Relaxed point defects in ZrNb5C4 (C2/m)

Each is one defect in a periodic cell, named by the atoms that it adds and removes. Nearby atoms may have rearranged, and its site needn't be the most stable one. Unless it was free, the lattice is the bulk crystal's, which may come from another functional.

One interstitial Se atom (C32Nb40SeZr8), relaxed in r2SCAN with the lattice free:
81
Lattice="13.8378 0 -0.0147 -12.2197 -6.3561 -6.2166 -12.2197 6.3562 -6.2166" pbc="T T T"
C -22.202 -0.003 -11.943
Nb -20.025 -0.003 -11.5
C -10.994 -1.588 -10.811
C -17.847 -0.003 -10.774
C -10.994 1.582 -10.811
Nb -8.68 -1.647 -10.514
Nb -8.68 1.64 -10.514
Nb -15.648 -0.003 -10.417
Nb -11.95 -0.003 -9.464
Nb -18.299 -1.593 -9.312
Nb -18.299 1.586 -9.312
Se -9.473 -0.003 -8.89
Nb -7.071 -3.198 -8.233
Nb -14.107 -1.594 -8.236
Nb -7.006 -0.003 -8.167
Nb -14.107 1.588 -8.236
Nb -7.071 3.192 -8.233
C -11.906 -1.592 -7.868
C -11.906 1.585 -7.868
C -4.939 -3.181 -7.848
C -4.9 -0.003 -7.84
C -4.939 3.175 -7.848
Nb -9.694 -4.761 -7.204
Nb -2.781 -3.177 -7.175
Nb -2.781 3.171 -7.175
Nb -9.694 4.755 -7.204
Nb -2.777 -0.003 -7.149
Nb -9.67 -1.622 -7.04
Nb -9.67 1.616 -7.04
C -7.501 -4.774 -6.772
C -0.612 -3.182 -6.792
C -0.619 -0.003 -6.776
C -0.612 3.176 -6.792
C -7.501 4.768 -6.772
C -7.492 -1.603 -6.735
C -7.492 1.597 -6.735
Zr -5.285 -4.774 -6.203
Zr -12.242 -3.182 -6.232
Zr -5.286 -1.6 -6.189
Zr 1.592 -0.003 -6.238
Zr -5.286 1.594 -6.189
Zr -12.242 3.176 -6.232
Zr -5.285 4.768 -6.203
C -3.083 -4.77 -5.674
C -10.016 -3.174 -5.675
C -3.078 -1.59 -5.661
C -3.078 1.584 -5.661
C -10.016 3.168 -5.675
C -3.083 4.764 -5.674
C -10.011 -0.003 -5.607
Nb -0.94 -4.763 -5.325
Nb -7.812 -3.202 -5.255
Nb -0.916 -1.594 -5.276
Nb -0.916 1.588 -5.276
Nb -7.812 3.196 -5.255
Nb -0.94 4.757 -5.325
Nb -7.81 -0.003 -5.212
C -5.635 -3.187 -4.562
C 1.259 -1.598 -4.591
C -5.631 -0.003 -4.554
C 1.259 1.592 -4.591
C -5.635 3.181 -4.562
Nb -3.469 -3.174 -4.199
Nb 3.391 -1.597 -4.189
Nb -3.477 -0.003 -4.195
Nb 3.391 1.591 -4.189
Nb -3.469 3.168 -4.199
Nb 0.745 -3.195 -3.141
Nb 7.746 -1.595 -3.108
Nb 0.764 -0.003 -3.122
Nb 7.746 1.589 -3.108
Nb 0.745 3.188 -3.141
Nb -1.827 -1.588 -2.031
Nb 5.145 -0.003 -2.017
Nb -1.827 1.582 -2.031
C 0.349 -1.597 -1.642
C 7.278 -0.003 -1.636
C 0.349 1.591 -1.642
Nb 9.437 -0.003 -0.97
C 11.606 -0.003 -0.589
Zr 13.822 -0.003 -0.018
